Relaxed structures: SrAg2SnS4

A uniaxial stress strained SrAg2SnS4 along [010]. Positive strain is tensile. Indices refer to the conventional cell of the ordered crystal (I222). The atoms and the rest of the lattice relaxed, so that the only stress is the imposed one.

SrAg2SnS4 (I222), relaxed in HSE06 (VASP):
{"group": "I222", "cell": {"a": 6.893, "b": 7.224, "c": 7.812}, "sites": [["Ag", "4j", 0, 0.5, 0.1989], ["S", "8k", 0.2012, 0.1889, 0.3218], ["Sn", "2c", 0, 0, 0.5], ["Sr", "2a", 0, 0, 0]]}

SrAg2SnS4 (I222), relaxed in PBEsol (GPAW):
{"group": "I222", "cell": {"a": 6.81, "b": 6.979, "c": 7.762}, "sites": [["Ag", "4j", 0, 0.5, 0.1898], ["S", "8k", 0.2041, 0.1988, 0.3208], ["Sn", "2c", 0, 0, 0.5], ["Sr", "2a", 0, 0, 0]]}

SrAg2SnS4 (I222), relaxed in r2SCAN (VASP):
{"group": "I222", "cell": {"a": 6.889, "b": 7.128, "c": 7.834}, "sites": [["Ag", "4j", 0, 0.5, 0.191], ["S", "8k", 0.2024, 0.1937, 0.323], ["Sn", "2c", 0, 0, 0.5], ["Sr", "2a", 0, 0, 0]]}

SrAg2SnS4 (I222), relaxed in MS0 (VASP):
{"group": "I222", "cell": {"a": 6.834, "b": 7.339, "c": 7.854}, "sites": [["Ag", "4j", 0, 0.5, 0.187], ["S", "8k", 0.2042, 0.1855, 0.3194], ["Sn", "2c", 0, 0, 0.5], ["Sr", "2a", 0, 0, 0]]}

SrAg2SnS4 (I222), relaxed in BLYP (SIESTA):
{"group": "I222", "cell": {"a": 7.073, "b": 7.896, "c": 7.942}, "sites": [["Ag", "4j", 0, 0.5, 0.1948], ["S", "8k", 0.2026, 0.1735, 0.3091], ["Sn", "2c", 0, 0, 0.5], ["Sr", "2a", 0, 0, 0]]}

SrAg2SnS4 (I222), -0.8% uniaxial strain along [010], relaxed in HSE06 (VASP):
{"group": "I222", "cell": {"a": 6.905, "b": 7.159, "c": 7.842}, "sites": [["Ag", "4j", 0, 0.5, 0.2001], ["S", "8k", 0.201, 0.1909, 0.323], ["Sn", "2c", 0, 0, 0.5], ["Sr", "2a", 0, 0, 0]]}

SrAg2SnS4 (I222), -0.8% uniaxial strain along [010], relaxed in PBEsol (GPAW):
{"group": "I222", "cell": {"a": 6.827, "b": 6.922, "c": 7.788}, "sites": [["Ag", "4j", 0, 0.5, 0.1893], ["S", "8k", 0.2039, 0.2002, 0.3217], ["Sn", "2c", 0, 0, 0.5], ["Sr", "2a", 0, 0, 0]]}

SrAg2SnS4 (I222), -0.8% uniaxial strain along [010], relaxed in r2SCAN (VASP):
{"group": "I222", "cell": {"a": 6.903, "b": 7.071, "c": 7.859}, "sites": [["Ag", "4j", 0, 0.5, 0.1908], ["S", "8k", 0.2022, 0.1952, 0.3239], ["Sn", "2c", 0, 0, 0.5], ["Sr", "2a", 0, 0, 0]]}

SrAg2SnS4 (I222), -0.8% uniaxial strain along [010], relaxed in MS0 (VASP):
{"group": "I222", "cell": {"a": 6.844, "b": 7.289, "c": 7.875}, "sites": [["Ag", "4j", 0, 0.5, 0.1866], ["S", "8k", 0.204, 0.1868, 0.3203], ["Sn", "2c", 0, 0, 0.5], ["Sr", "2a", 0, 0, 0]]}

SrAg2SnS4 (I222), -0.8% uniaxial strain along [010], relaxed in BLYP (SIESTA):
{"group": "I222", "cell": {"a": 7.083, "b": 7.833, "c": 7.959}, "sites": [["Ag", "4j", 0, 0.5, 0.1945], ["S", "8k", 0.2025, 0.175, 0.3099], ["Sn", "2c", 0, 0, 0.5], ["Sr", "2a", 0, 0, 0]]}

SrAg2SnS4 (I222), -1.6% uniaxial strain along [010], relaxed in HSE06 (VASP):
{"group": "I222", "cell": {"a": 6.917, "b": 7.101, "c": 7.869}, "sites": [["Ag", "4j", 0, 0.5, 0.2009], ["S", "8k", 0.2009, 0.1927, 0.3243], ["Sn", "2c", 0, 0, 0.5], ["Sr", "2a", 0, 0, 0]]}

SrAg2SnS4 (I222), -1.6% uniaxial strain along [010], relaxed in PBEsol (GPAW):
{"group": "I222", "cell": {"a": 6.843, "b": 6.866, "c": 7.816}, "sites": [["Ag", "4j", 0, 0.5, 0.1888], ["S", "8k", 0.2038, 0.2016, 0.3227], ["Sn", "2c", 0, 0, 0.5], ["Sr", "2a", 0, 0, 0]]}

SrAg2SnS4 (I222), -1.6% uniaxial strain along [010], relaxed in r2SCAN (VASP):
{"group": "I222", "cell": {"a": 6.917, "b": 7.014, "c": 7.887}, "sites": [["Ag", "4j", 0, 0.5, 0.1905], ["S", "8k", 0.202, 0.1968, 0.325], ["Sn", "2c", 0, 0, 0.5], ["Sr", "2a", 0, 0, 0]]}

SrAg2SnS4 (I222), -1.6% uniaxial strain along [010], relaxed in MS0 (VASP):
{"group": "I222", "cell": {"a": 6.855, "b": 7.23, "c": 7.9}, "sites": [["Ag", "4j", 0, 0.5, 0.186], ["S", "8k", 0.2039, 0.1885, 0.3213], ["Sn", "2c", 0, 0, 0.5], ["Sr", "2a", 0, 0, 0]]}

SrAg2SnS4 (I222), -1.6% uniaxial strain along [010], relaxed in BLYP (SIESTA):
{"group": "I222", "cell": {"a": 7.094, "b": 7.769, "c": 7.977}, "sites": [["Ag", "4j", 0, 0.5, 0.1942], ["S", "8k", 0.2024, 0.1766, 0.3108], ["Sn", "2c", 0, 0, 0.5], ["Sr", "2a", 0, 0, 0]]}

SrAg2SnS4 (I222), -2.4% uniaxial strain along [010], relaxed in HSE06 (VASP):
{"group": "I222", "cell": {"a": 6.929, "b": 7.044, "c": 7.899}, "sites": [["Ag", "4j", 0, 0.5, 0.2014], ["S", "8k", 0.2008, 0.1944, 0.3255], ["Sn", "2c", 0, 0, 0.5], ["Sr", "2a", 0, 0, 0]]}

SrAg2SnS4 (I222), -2.4% uniaxial strain along [010], relaxed in PBEsol (GPAW):
{"group": "I222", "cell": {"a": 6.811, "b": 6.86, "c": 7.845}, "sites": [["Ag", "4j", 0, 0.5, 0.3118], ["S", "8k", 0.2029, 0.2037, 0.6763], ["Sn", "2c", 0, 0, 0.5], ["Sr", "2a", 0, 0, 0]]}

SrAg2SnS4 (I222), -2.4% uniaxial strain along [010], relaxed in r2SCAN (VASP):
{"group": "I222", "cell": {"a": 6.931, "b": 6.957, "c": 7.916}, "sites": [["Ag", "4j", 0, 0.5, 0.1902], ["S", "8k", 0.2019, 0.1983, 0.326], ["Sn", "2c", 0, 0, 0.5], ["Sr", "2a", 0, 0, 0]]}

SrAg2SnS4 (I222), -2.4% uniaxial strain along [010], relaxed in MS0 (VASP):
{"group": "I222", "cell": {"a": 6.865, "b": 7.171, "c": 7.927}, "sites": [["Ag", "4j", 0, 0.5, 0.1856], ["S", "8k", 0.2037, 0.1902, 0.3224], ["Sn", "2c", 0, 0, 0.5], ["Sr", "2a", 0, 0, 0]]}

SrAg2SnS4 (I222), -2.4% uniaxial strain along [010], relaxed in BLYP (SIESTA) (doubtful: it relaxed to a cell whose proportions differ from the given one's by over 8%):
{"group": "I222", "cell": {"a": 7.103, "b": 7.706, "c": 7.999}, "sites": [["Ag", "4j", 0, 0.5, 0.1938], ["S", "8k", 0.2023, 0.1782, 0.3118], ["Sn", "2c", 0, 0, 0.5], ["Sr", "2a", 0, 0, 0]]}

SrAg2SnS4 (I222), -2.4% uniaxial strain along [010], other dimensions held, relaxed in HSE06 (VASP):
{"group": "I222", "cell": {"a": 6.89, "b": 7.044, "c": 7.817}, "sites": [["Ag", "4j", 0, 0.5, 0.2022], ["S", "8k", 0.201, 0.1953, 0.3246], ["Sn", "2c", 0, 0, 0.5], ["Sr", "2a", 0, 0, 0]]}

SrAg2SnS4 (I222), -2.4% uniaxial strain along [010], other dimensions held, relaxed in PBEsol (GPAW):
{"group": "I222", "cell": {"a": 6.811, "b": 6.811, "c": 7.762}, "sites": [["Ag", "4j", 0, 0.5, 0.1892], ["S", "8k", 0.2038, 0.2042, 0.3228], ["Sn", "2c", 0, 0, 0.5], ["Sr", "2a", 0, 0, 0]]}

SrAg2SnS4 (I222), -2.4% uniaxial strain along [010], other dimensions held, relaxed in r2SCAN (VASP):
{"group": "I222", "cell": {"a": 6.889, "b": 6.957, "c": 7.833}, "sites": [["Ag", "4j", 0, 0.5, 0.1913], ["S", "8k", 0.2021, 0.1993, 0.3252], ["Sn", "2c", 0, 0, 0.5], ["Sr", "2a", 0, 0, 0]]}

SrAg2SnS4 (I222), -2.4% uniaxial strain along [010], other dimensions held, relaxed in MS0 (VASP):
{"group": "I222", "cell": {"a": 6.834, "b": 7.171, "c": 7.851}, "sites": [["Ag", "4j", 0, 0.5, 0.1871], ["S", "8k", 0.2037, 0.1912, 0.3215], ["Sn", "2c", 0, 0, 0.5], ["Sr", "2a", 0, 0, 0]]}

SrAg2SnS4 (I222), -2.4% uniaxial strain along [010], other dimensions held, relaxed in BLYP (SIESTA):
{"group": "I222", "cell": {"a": 7.074, "b": 7.706, "c": 7.942}, "sites": [["Ag", "4j", 0, 0.5, 0.1949], ["S", "8k", 0.2024, 0.1791, 0.3113], ["Sn", "2c", 0, 0, 0.5], ["Sr", "2a", 0, 0, 0]]}
